Relaxed structures: P-3m1 PtSe2(0001) on Pmn21 Cu2CdGeS4(010)

4 cells of PtSe2(0001) on 1 of Cu2CdGeS4(010), with [1-100] along [001]; the film is strained by +2.7% and −2.8% in the plane and +0.4% along its normal. The learned potential PET-MAD placed the film on the substrate, for up to three pairs of terminations. DFT then relaxed up to 6 Å on each side of the interface, with the rest of the substrate held and the rest of the film rigid, and the same atoms of each slab alone.

The interface (8 Cd, 16 Cu, 8 Ge, 12 Pt, 32 S and 24 Se atoms), relaxed in r2SCAN+rVV10:
100
Lattice="6.2783 0 0 0 7.665 0 0 0 53.76" pbc="T T F"
S 0.836 1.771 7.074
S 0.841 5.896 7.076
Cu 2.91 1.886 7.821
Cu 2.912 5.775 7.824
S 4.072 7.663 7.933
Ge 0.054 0 8.162
Cd 0.108 3.834 8.338
S 3.81 3.831 8.429
S 0.63 0.004 10.36
Cd 3.18 7.664 10.364
Ge 3.174 3.832 10.585
S 0.943 3.834 10.747
Cu 0.029 1.886 11.495
Cu 0.028 5.787 11.493
S 4.032 2.065 11.633
S 4.032 5.601 11.633
S 0.893 1.768 13.627
S 0.893 5.897 13.627
Cu 3.161 1.925 13.765
Cu 3.161 5.74 13.765
S 4.102 0 14.546
Ge 0.063 0 14.722
Cd 0.047 3.833 14.861
S 3.785 3.833 14.88
S 0.645 0 16.889
Cd 3.186 0 16.909
Ge 3.202 3.833 17.048
S 0.962 3.833 17.224
Cu 0.022 1.908 18.004
Cu 0.022 5.757 18.004
S 4.032 2.065 18.142
S 4.032 5.601 18.142
S 0.893 1.768 20.136
S 0.893 5.897 20.136
Cu 3.161 1.925 20.274
Cu 3.161 5.74 20.274
S 4.102 0 21.055
Ge 0.063 0 21.231
Cd 0.047 3.833 21.37
S 3.785 3.833 21.39
S 0.645 0 23.398
Cd 3.186 0 23.418
Ge 3.202 3.833 23.557
S 0.962 3.833 23.733
Cu 0.022 1.908 24.513
Cu 0.022 5.757 24.513
S 4.032 2.065 24.651
S 4.032 5.601 24.651
S 0.868 1.768 26.669
S 0.868 5.899 26.669
Cu 3.131 1.92 26.759
Cu 3.131 5.745 26.759
S 4.083 0 27.498
Ge 0.029 0.002 27.766
S 3.756 3.833 27.82
Cd 0.011 3.834 27.897
Cd 3.158 0.005 29.842
S 0.631 0.004 29.96
Ge 3.208 3.837 29.987
S 0.96 3.837 30.254
Cu 6.241 1.944 30.98
S 3.988 2.052 31.029
S 3.988 5.622 31.027
Cu 6.242 5.729 30.98
Se 3.173 0.006 33.521
Se 0.117 1.903 33.469
Se 3.156 3.838 33.538
Se 0.117 5.773 33.468
Pt 5.342 0.006 34.774
Pt 2.208 1.919 34.844
Pt 5.339 3.838 34.75
Pt 2.208 5.757 34.844
Se 1.158 0.006 36.135
Se 4.357 1.931 36.082
Se 1.165 3.838 36.109
Se 4.357 5.746 36.082
Se 3.377 0.006 38.808
Se 0.238 1.922 38.808
Se 3.377 3.838 38.808
Se 0.238 5.755 38.808
Pt 5.501 0.008 40.116
Pt 2.362 1.924 40.116
Pt 5.501 3.84 40.116
Pt 2.362 5.756 40.116
Se 1.345 0.008 41.423
Se 4.484 1.924 41.423
Se 1.345 3.84 41.423
Se 4.484 5.756 41.423
Se 0.405 1.914 44.122
Se 3.544 3.831 44.122
Se 0.405 5.747 44.122
Se 3.544 7.663 44.122
Pt 2.534 1.915 45.412
Pt 5.673 3.831 45.412
Pt 2.534 5.748 45.412
Pt 5.673 7.664 45.412
Se 4.663 1.915 46.724
Se 1.524 3.831 46.724
Se 4.663 5.748 46.724
Se 1.524 7.664 46.724

The strained slab of P-3m1 PtSe2(0001) alone (12 Pt and 24 Se atoms), relaxed in r2SCAN+rVV10:
36
Lattice="6.2783 0 0 0 7.665 0 0 0 26.88" pbc="T T F"
Se 3.217 0.006 6.833
Se 0.077 1.923 6.833
Se 3.217 3.838 6.833
Se 0.078 5.755 6.833
Pt 5.346 0.007 8.145
Pt 2.205 1.922 8.144
Pt 5.345 3.839 8.145
Pt 2.207 5.754 8.144
Se 1.198 0.004 9.436
Se 4.335 1.922 9.436
Se 1.197 3.837 9.435
Se 4.337 5.754 9.436
Se 3.396 0.013 12.132
Se 0.257 1.929 12.132
Se 3.396 3.846 12.132
Se 0.257 5.762 12.132
Pt 5.52 0.015 13.44
Pt 2.381 1.931 13.44
Pt 5.52 3.847 13.44
Pt 2.381 5.763 13.44
Se 1.364 0.015 14.747
Se 4.503 1.931 14.747
Se 1.364 3.847 14.747
Se 4.503 5.763 14.747
Se 3.563 0.005 17.446
Se 0.424 1.922 17.446
Se 3.563 3.838 17.446
Se 0.424 5.754 17.446
Pt 5.692 0.006 18.736
Pt 2.553 1.922 18.736
Pt 5.692 3.839 18.736
Pt 2.553 5.755 18.736
Se 1.543 0.006 20.047
Se 4.682 1.922 20.047
Se 1.543 3.839 20.047
Se 4.682 5.755 20.047
